Relaxed crystal structures

Ga2ZrO3 (P4/nmm), relaxed in r2SCAN:
{"group": "P4/nmm", "origin": 2, "cell": {"a": 3.492, "c": 13.25}, "sites": [["Ga", "2c", 0.25, 0.25, 0.0483], ["Ga", "2c", 0.25, 0.25, 0.2329], ["Zr", "2c", 0.25, 0.25, 0.6054], ["O", "2c", 0.25, 0.25, 0.4517], ["O", "4f", 0.75, 0.25, 0.3]]}

Ga2ZrO3 (P21/c), relaxed in r2SCAN:
{"group": "P2_1/c", "cell": {"a": 13.111, "b": 5.173, "c": 5.229, "beta": 95.36}, "sites": [["Zr", "4e", 0.0878, 0.9602, 0.7782], ["O", "4e", 0.0208, 0.2413, 0.5181], ["O", "4e", 0.1598, 0.6449, 0.6544], ["O", "4e", 0.2328, 0.3552, 0.3144], ["Ga", "4e", 0.278, 0.0568, 0.1592], ["Ga", "4e", 0.4523, 0.8977, 0.2798]]}

Ga2ZrO3 (P21/c), relaxed in r2SCAN:
{"group": "P2_1/c", "cell": {"a": 12.979, "b": 5.207, "c": 4.994, "beta": 89.83}, "sites": [["Zr", "4e", 0.0913, 0.9654, 0.745], ["O", "4e", 0.0179, 0.2611, 0.5022], ["O", "4e", 0.1607, 0.622, 0.8646], ["O", "4e", 0.2326, 0.3765, 0.369], ["Ga", "4e", 0.2744, 0.0527, 0.2257], ["Ga", "4e", 0.4499, 0.8889, 0.2913]]}

Ga2ZrO3 (P-3), relaxed in r2SCAN:
{"group": "P-3", "cell": {"a": 5.439, "c": 7.815}, "sites": [["Zr", "2d", "1/3", "2/3", 0.9582], ["Ga", "2d", "1/3", "2/3", 0.3526], ["Ga", "2c", 0, 0, 0.2892], ["O", "6g", 0.3559, 0.3856, 0.1512]]}

Ga2ZrO3 (P21/c), relaxed in r2SCAN:
{"group": "P2_1/c", "cell": {"a": 35.956, "b": 5.32, "c": 5.08, "beta": 89.4}, "sites": [["O", "4e", 0.0066, 0.2626, 0.5022], ["Zr", "4e", 0.0323, 0.9611, 0.7432], ["O", "4e", 0.0581, 0.626, 0.8689], ["O", "4e", 0.0817, 0.375, 0.3715], ["Ga", "4e", 0.0971, 0.0624, 0.2229], ["Ga", "4e", 0.1608, 0.9377, 0.2828], ["O", "4e", 0.1763, 0.6251, 0.1342], ["O", "4e", 0.1999, 0.374, 0.6368], ["Zr", "4e", 0.2257, 0.0388, 0.7626], ["O", "4e", 0.2514, 0.7375, 1.0037], ["O", "4e", 0.2645, 0.2626, 1.0079], ["Zr", "4e", 0.2902, 0.9616, 0.249], ["O", "4e", 0.316, 0.6271, 0.3751], ["O", "4e", 0.3396, 0.373, 0.8769], ["Ga", "4e", 0.3551, 0.0602, 0.7276], ["Ga", "4e", 0.419, 0.9207, 0.7707], ["Ga", "4e", 0.4392, 0.0619, 0.2646], ["Ga", "4e", 0.5118, 1.0176, 0.2487]]}

Ga2ZrO3 (P21/c), relaxed in r2SCAN:
{"group": "P2_1/c", "cell": {"a": 35.977, "b": 5.313, "c": 5.149, "beta": 92.59}, "sites": [["O", "4e", 0.0072, 0.2402, 0.5103], ["Zr", "4e", 0.0317, 0.9599, 0.7658], ["O", "4e", 0.0592, 0.6412, 0.6363], ["O", "4e", 0.082, 0.3594, 0.2593], ["Zr", "4e", 0.1095, 0.0402, 0.13], ["O", "4e", 0.1343, 0.7653, 0.392], ["O", "4e", 0.1481, 0.2575, 0.9023], ["Zr", "4e", 0.1733, 0.9605, 0.6607], ["O", "4e", 0.1992, 0.6283, 0.5377], ["O", "4e", 0.2224, 0.374, 0.0416], ["Ga", "4e", 0.2378, 0.0626, 0.1969], ["Ga", "4e", 0.3016, 0.9337, 0.1563], ["O", "4e", 0.316, 0.6249, 0.3123], ["O", "4e", 0.3402, 0.1255, 0.3198], ["Ga", "4e", 0.3547, 0.4347, 0.1725], ["Ga", "4e", 0.419, 0.5677, 0.2459], ["Ga", "4e", 0.4395, 0.452, 0.7463], ["Ga", "4e", 0.5119, 0.4923, 0.753]]}

Ga2ZrO3 (P-31m), relaxed in r2SCAN:
{"group": "P-31m", "cell": {"a": 5.396, "c": 14.721}, "sites": [["Ga", "1a", 0, 0, 0], ["Ga", "2e", 0, 0, 0.1673], ["Ga", "2e", 0, 0, 0.4183], ["Ga", "3f", 0.5, 0, 0], ["Zr", "4h", "1/3", "2/3", 0.2938], ["O", "6k", 0.3301, 0, 0.2202], ["O", "6k", 0.3302, 0, 0.6332]]}

Ga2ZrO3 (P21/m), relaxed in r2SCAN:
{"group": "P2_1/m", "cell": {"a": 5.523, "b": 3.476, "c": 9.045, "beta": 89.68}, "sites": [["Zr", "2e", 1.2394, 0.25, 0.0667], ["O", "2e", 0.0381, 0.75, 0.0988], ["O", "2e", 0.5145, 0.75, 0.1081], ["O", "2e", 0.3184, 0.25, 0.3026], ["Ga", "2e", 0.8479, 0.75, 0.4959], ["Ga", "2e", 0.5084, -0.25, 0.3235]]}

Tl2ZrO3 (P21/m), no spin, relaxed in r2SCAN:
{"group": "P2_1/m", "cell": {"a": 7.338, "b": 3.268, "c": 9.223, "beta": 79.21}, "sites": [["Zr", "2e", 1.098, 0.25, 0.1304], ["O", "2e", 0.2853, 0.75, 0.0919], ["O", "2e", 0.9097, 0.75, 0.1133], ["O", "2e", 0.0657, 0.25, 0.3477], ["Tl", "2e", 0.7708, 1.25, 0.5227], ["Tl", "2e", 0.5818, 0.25, 0.1797]]}

GaZrO3 (P21/c), no spin, relaxed in r2SCAN:
{"group": "P2_1/c", "cell": {"a": 9.585, "b": 5.323, "c": 5.068, "beta": 104.51}, "sites": [["O", "4e", 0.0255, 0.2626, 0.5148], ["Zr", "4e", 0.1251, 0.9612, 0.8049], ["O", "4e", 0.2249, 0.6257, 0.9792], ["O", "4e", 0.3167, 0.3751, 0.5272], ["Ga", "4e", 0.3766, 0.0624, 0.4088]]}

Ga2ZrO3 (P21/c), relaxed in r2SCAN:
{"group": "P2_1/c", "cell": {"a": 37.841, "b": 5.25, "c": 5.083, "beta": 92.23}, "sites": [["O", "4e", 0.0067, 0.2407, 0.5081], ["Zr", "4e", 0.0305, 0.962, 0.7647], ["O", "4e", 0.0563, 0.6341, 0.6422], ["O", "4e", 0.0791, 0.3665, 0.2501], ["Zr", "4e", 0.1048, 0.0382, 0.1278], ["O", "4e", 0.1289, 0.764, 0.39], ["O", "4e", 0.1417, 0.2573, 0.8974], ["Zr", "4e", 0.1662, 0.9625, 0.6558], ["O", "4e", 0.1908, 0.6258, 0.5344], ["O", "4e", 0.2135, 0.3764, 0.0356], ["Ga", "4e", 0.2283, 0.0615, 0.1884], ["Ga", "4e", 0.2889, 0.9376, 0.135], ["O", "4e", 0.3017, 0.6199, 0.2842], ["O", "4e", 0.3273, 0.1219, 0.2903], ["Ga", "4e", 0.3404, 0.4412, 0.1486], ["Ga", "4e", 0.4012, 0.6108, 0.2248], ["Ga", "4e", 0.428, 0.3834, 0.698], ["Ga", "4e", 0.486, 0.6415, 0.772]]}

Ga2ZrO3 (Pc), relaxed in r2SCAN:
{"group": "Pc", "cell": {"a": 24.496, "b": 5.291, "c": 5.106, "beta": 93.92}, "sites": [["Ga", "2a", 0, 0.1974, 0], ["Ga", "2a", 0.035, 0.284, 0.5147], ["Ga", "2a", 0.1063, 0.2165, 0.0391], ["Ga", "2a", 0.1413, 0.302, 0.5473], ["Ga", "2a", 0.2371, 0.1907, 0.6206], ["Ga", "2a", 0.7315, 0.3118, 0.3906], ["Ga", "2a", 0.8253, 0.1852, 0.4858], ["Ga", "2a", 0.9042, 0.3136, 0.0122], ["Zr", "2a", 0.3325, 0.2878, 0.1361], ["Zr", "2a", 0.427, 0.211, 0.6571], ["Zr", "2a", 0.5416, 0.2892, 0.3538], ["Zr", "2a", 0.6361, 0.2115, 0.8745], ["O", "2a", 0.2601, 0.1224, 0.9779], ["O", "2a", 0.2943, 0.3788, 0.493], ["O", "2a", 0.3701, 0.0071, 0.8977], ["O", "2a", 0.39, 0.4852, 0.8997], ["O", "2a", 0.4671, 0.114, 0.3025], ["O", "2a", 0.5016, 0.386, 0.7083], ["O", "2a", 0.5785, 0.0146, 0.1111], ["O", "2a", 0.5986, 0.4925, 0.1133], ["O", "2a", 0.6741, 0.1229, 0.5164], ["O", "2a", 0.7088, 0.3751, 0.0321], ["O", "2a", 0.8465, 0.1264, 0.8437], ["O", "2a", 0.8828, 0.3745, 0.3556]]}
